Relaxed structures: Fm-3m LiF(100) on Pm-3m SrZrO3(100)

2 cells of LiF(100) on 1 of SrZrO3(100), with [010] along [010]; the film is strained by +4.4% and +4.4% in the plane and −2.4% along its normal. The learned potential PET-MAD placed the film on the substrate, for up to three pairs of terminations. DFT then relaxed up to 6 Å on each side of the interface, with the rest of the substrate held and the rest of the film rigid, and the same atoms of each slab alone.

The interface (18 F, 18 Li, 15 O, 5 Sr and 5 Zr atoms), relaxed in r2SCAN+rVV10:
61
Lattice="4.1398 0 0 0 4.1398 0 0 0 50.4" pbc="T T F"
O 2.052 2.053 7.001
Sr 0.012 0.011 7.312
Zr 2.069 2.069 9.026
O 4.137 2.063 9.083
O 2.067 4.137 9.083
O 2.069 2.069 11.158
Sr 0 4.137 11.218
O 2.07 0 13.214
O 0 2.07 13.214
Zr 2.07 2.07 13.214
Sr 0 0 15.283
O 2.07 2.07 15.283
O 2.07 0 17.353
O 0 2.07 17.353
Zr 2.07 2.07 17.353
Sr 0 0 19.423
O 2.07 2.07 19.423
Zr 2.07 2.069 21.476
O 4.139 2.052 21.484
O 2.065 4.135 21.483
O 2.066 2.063 23.564
Sr 0.01 0.022 23.676
Zr 2.074 2.079 25.546
O 2.071 0.007 25.586
O 0.002 2.076 25.588
Li 2.061 0.008 27.804
Li 0.001 2.087 27.804
F 2.071 2.079 27.778
F 0.004 0.006 27.923
F 2.072 0.01 29.787
Li 4.139 0.009 29.782
F 0 2.079 29.787
Li 2.073 2.077 29.822
F 0.001 0.01 31.738
Li 2.07 0.008 31.736
Li 0 2.079 31.734
F 2.071 2.081 31.738
Li 0.001 0.011 33.678
F 2.071 0.011 33.678
F 0.001 2.081 33.678
Li 2.071 2.081 33.678
F 0.001 0.011 35.613
Li 2.071 0.011 35.613
Li 0.001 2.081 35.613
F 2.071 2.081 35.613
Li 0.001 0.011 37.548
F 2.071 0.011 37.548
F 0.001 2.081 37.548
Li 2.071 2.081 37.548
F 0.001 0.011 39.483
Li 2.071 0.011 39.483
Li 0.001 2.081 39.483
F 2.071 2.081 39.483
Li 0.013 0.017 41.434
F 2.07 0.009 41.422
Li 2.083 2.087 41.434
F 4.139 2.079 41.422
Li 2.074 0.011 43.326
Li 0.004 2.081 43.326
F 0.003 0.01 43.402
F 2.073 2.08 43.402

The strained slab of Fm-3m LiF(100) alone (18 F and 18 Li atoms), relaxed in r2SCAN+rVV10:
36
Lattice="4.1398 0 0 0 4.1398 0 0 0 28.8" pbc="T T F"
F 0.003 0.014 6.623
F 2.072 2.084 6.623
Li 2.072 0.013 6.682
Li 0.003 2.083 6.682
Li 0.002 0.013 8.578
F 2.072 0.014 8.59
F 0.002 2.084 8.59
Li 2.072 2.083 8.578
F 0.002 0.014 10.526
Li 2.071 0.013 10.527
Li 0.002 2.083 10.527
F 2.072 2.084 10.526
Li 0.002 0.015 12.467
F 2.072 0.015 12.467
F 0.002 2.085 12.467
Li 2.072 2.085 12.467
F 0.002 0.015 14.402
Li 2.072 0.015 14.402
Li 0.002 2.085 14.402
F 2.072 2.085 14.402
Li 0.002 0.015 16.337
F 2.072 0.015 16.337
F 0.002 2.085 16.337
Li 2.072 2.085 16.337
F 0.002 0.015 18.272
Li 2.072 0.015 18.272
Li 0.002 2.085 18.272
F 2.072 2.085 18.272
Li 0.014 0.021 20.223
F 2.07 0.013 20.211
F 0 2.083 20.211
Li 2.084 2.091 20.223
Li 2.075 0.015 22.115
Li 0.005 2.085 22.115
F 0.004 0.014 22.191
F 2.074 2.084 22.191

The interface (18 F, 18 Li, 15 O, 5 Sr and 5 Zr atoms), relaxed in r2SCAN+rVV10:
61
Lattice="4.1398 0 0 0 4.1398 0 0 0 50.4" pbc="T T F"
O 0.002 2.064 7.044
Zr 2.068 2.065 7.031
O 2.075 4.136 7.044
Sr 4.132 4.134 8.865
O 2.075 2.068 8.985
O 0.004 2.07 11.071
Zr 2.071 2.069 11.076
O 2.084 4.139 11.073
Sr 0 0 13.122
O 2.07 2.07 13.122
O 2.07 0 15.192
O 0 2.07 15.192
Zr 2.07 2.07 15.192
Sr 0 0 17.262
O 2.07 2.07 17.262
O 2.07 0 19.332
O 0 2.07 19.332
Zr 2.07 2.07 19.332
Sr 4.025 0.013 21.349
O 2.16 2.061 21.394
O 0.002 2.057 23.403
Zr 2.016 2.068 23.488
O 2.088 4.136 23.464
Sr 3.854 4.137 25.281
O 2.344 2.07 25.516
Li 2.478 2.081 27.455
F 2.663 0.007 27.723
F 0.512 2.064 27.801
Li 0.668 0.053 28.059
F 0.553 0.006 29.827
Li 2.655 0.004 29.78
Li 0.518 2.089 29.771
F 2.599 2.079 29.768
F 2.616 0.009 31.727
F 0.538 2.079 31.729
Li 2.604 2.078 31.714
Li 0.549 0.011 31.752
F 0.54 0.009 33.672
Li 2.61 0.009 33.672
Li 0.54 2.079 33.672
F 2.61 2.079 33.672
Li 0.54 0.009 35.607
F 2.61 0.009 35.607
F 0.54 2.079 35.607
Li 2.61 2.079 35.607
F 0.54 0.009 37.542
Li 2.61 0.009 37.542
Li 0.54 2.079 37.542
F 2.61 2.079 37.542
Li 0.54 0.009 39.477
F 2.61 0.009 39.477
F 0.54 2.079 39.477
Li 2.61 2.079 39.477
F 0.538 0.007 41.416
Li 2.622 0.016 41.428
Li 0.552 2.086 41.428
F 2.608 2.077 41.416
Li 0.543 0.01 43.32
Li 2.613 2.079 43.32
F 2.612 0.009 43.396
F 0.542 2.079 43.396
